TiPd2Au4 (C2/m)

The starting structure is a guess, made by putting other elements into another crystal's structure, and relaxing or resizing it with learned potentials.

How was it computed?
Structure relaxed by r2SCAN in our DFT code. Also run on that structure: the hybrid HSE06 (our DFT code). Relaxed separately: PBEsol (our DFT code) and the machine-learned potential PET-OMAD-S.

Computing times, on virtual CPUs of a shared AMD EPYC server
Method | k-points | One run
r2SCAN (our DFT code) | 11×11×6 | 2.3 min on 1 CPU
r2SCAN (VASP) | 11×11×6 | not given
PBEsol (our DFT code) | 11×11×6 | 91 s on 1 CPU
mBEEF (VASP) | 11×11×6 | not given
r2SCAN (our DFT code, second run) | 11×11×6 | 46 s on 2 CPUs
HSE06 (our DFT code) | 10×10×6 | 2.3 min on 12 CPUs
PET-OMAD-S | n/a | under 1 s on 1 CPU
One run is the wall time to compute the 7-atom cell from scratch, at fixed geometry with those k-points, plus any analysis of its bands, orbitals and charges, which differs between methods.

HSE06 tends to make a metal's bands too wide and its moments too large, so a GGA is often nearer to measurement. The density of states is a broadened average over interpolated bands, and can be 20% or more from the value at the Fermi level itself.

Where are the atoms?
The crystal is monoclinic, C2/m (No. 12), with a = 9.172 Å, b = 3.919 Å, c = 6.423 Å, β = 97.6°. Its sites are Ti 2a (0, 0, 0); Pd 4i (0.435, 0, 0.277); Au 4i (0.142, 0, 0.423), 4i (0.714, 0, 0.137).

What does the calculation predict?
Property | r2SCAN | HSE06 | PBEsol | PET-OMAD-S
Formation energy (eV/atom) | −0.346 | n/a | −0.348 | −0.367
Volume per atom (Å³) | 16.35 | n/a | 15.92 | 15.87
Bulk modulus (GPa) | n/a | n/a | 186 | 176
Density of states at E_F (states/eV per atom) | 0.48 | 0.38 | 0.51 | n/a
Shear modulus (GPa) | n/a | n/a | 57 | 58
Debye temperature from elasticity (K) | n/a | n/a | 255 | 257
Highest phonon at Γ (cm⁻¹) | n/a | n/a | 225 | 231

It has no band gap in r2SCAN. It has none in HSE06 either. The force field EAM disagrees on the shear modulus, giving 31 GPa.

What is known of its stability?
At 0 K, PBEsol finds no imaginary vibration at the zone centre.